Relaxed point defects in W7TeO24 (P1)

Each is one defect in a periodic cell, named by the atoms that it adds and removes. Nearby atoms may have rearranged, and its site needn't be the most stable one. Unless it was free, the lattice is the bulk crystal's, which may come from another functional.

One O vacancy (O95Te4W28), relaxed in r2SCAN:
127
Lattice="-0.002 -10.7015 0.0351 10.4282 -16.0503 0.0525 -0.0022 -10.1732 14.8894" pbc="T T T"
W 0.032 -10.706 0.035
W 0.03 -5.348 0.023
W 5.243 -10.689 0.061
W 2.592 -8.028 0.218
W 7.802 -18.73 0.258
W 2.588 -13.379 0.285
W 7.809 -13.381 0.261
O 9.317 -22.753 0.44
O 9.325 -17.404 0.41
O 4.103 -12.049 0.389
O 4.107 -6.702 0.377
O 8.914 -20.08 0.521
O 3.708 -14.729 0.526
O 8.92 -14.735 0.506
O 3.698 -9.384 0.475
O 5.595 -15.788 2.01
O 5.563 -10.454 1.994
O 0.383 -10.438 1.994
O 2.193 -7.691 2.023
O 0.367 -5.1 1.983
O 7.408 -18.376 2.071
O 2.187 -13.026 2.079
O 7.403 -13.037 2.061
O 9.288 -24.882 3.617
O 8.926 -22.2 3.648
O 9.287 -19.534 3.609
O 3.716 -16.854 3.608
O 8.936 -16.848 3.622
O 4.072 -14.183 3.577
O 3.711 -11.497 3.624
O 4.073 -8.835 3.583
W -0.001 -4.983 3.748
W 5.212 -21.04 3.819
W 5.217 -15.682 3.765
W 0.006 -10.337 3.755
Te 2.591 -7.65 3.914
Te 7.809 -23.707 3.986
Te 7.803 -18.349 3.955
Te 2.593 -13.005 3.967
O 6.314 -22.543 4.241
O 6.677 -19.881 4.179
O 6.312 -17.187 4.234
O 1.461 -14.534 4.181
O 6.676 -14.532 4.183
O 1.098 -11.836 4.227
O 1.466 -9.178 4.157
O 1.101 -6.492 4.19
O 4.776 -15.635 5.737
O 10.012 -26.322 5.776
O 8.229 -23.678 5.824
O 4.838 -21.007 5.782
O 10.031 -20.998 5.779
O 3.005 -18.32 5.797
O 8.234 -18.343 5.793
O 3.038 -13 5.791
O 6.723 -16.731 7.309
O 1.517 -11.388 7.296
O 6.272 -24.769 7.406
O 6.735 -22.08 7.44
O 6.272 -19.411 7.403
O 1.518 -16.747 7.4
O 1.061 -14.069 7.381
O 1.054 -8.697 7.384
W 5.209 -21.159 7.548
W 10.425 -21.158 7.529
W 5.205 -15.805 7.469
W -0.001 -10.461 7.458
W 7.781 -23.84 7.713
W 2.572 -18.48 7.667
W 7.773 -18.473 7.676
W 2.562 -13.132 7.686
O 9.331 -27.864 7.908
O 9.329 -22.52 7.905
O 3.668 -19.86 7.884
O 4.12 -17.172 7.879
O 4.12 -11.825 7.872
O 8.907 -25.2 7.974
O 8.89 -19.834 7.959
O 3.685 -14.496 7.951
O 0.404 -10.225 9.445
O 7.482 -23.535 9.53
O 5.443 -20.796 9.538
O 7.426 -18.097 9.491
O 0.338 -15.519 9.478
O 5.584 -15.549 9.462
O 2.239 -12.778 9.484
O 2.356 -18.238 9.558
O 9.262 -29.868 11.045
O 9.455 -24.579 11.047
O 4.118 -13.869 11.012
O 8.926 -21.903 11.124
O 3.715 -16.62 11.111
O 8.943 -27.242 11.159
W 5.278 -26.01 11.238
O 3.722 -21.888 11.167
W 0.177 -10.115 11.211
W 10.353 -31.252 11.257
W 5.418 -20.962 11.347
W 7.753 -28.623 11.425
W 8.067 -23.503 11.388
W 2.425 -17.866 11.431
W 2.673 -12.716 11.401
O 6.74 -24.969 11.58
O 1.593 -19.641 11.559
O 6.596 -19.566 11.557
O 1.47 -14.247 11.553
O 6.302 -27.578 11.73
O 6.38 -22.368 11.682
O 1.007 -16.907 11.714
O 1.137 -11.609 11.667
O 10 -31.34 13.221
O 8.154 -28.823 13.242
O 4.787 -25.999 13.198
O 10.051 -26.002 13.194
O 2.975 -23.493 13.249
O 8.214 -23.483 13.233
O 4.782 -20.613 13.156
O 3.004 -18.149 13.177
O 6.727 -27.175 14.742
O 1.52 -21.837 14.736
O 6.718 -21.827 14.718
O 1.514 -16.483 14.688
O 6.297 -24.494 14.831
O 1.083 -19.143 14.809
O 1.083 -13.803 14.823
O 6.285 -29.849 14.866
W 5.236 -26.221 14.932
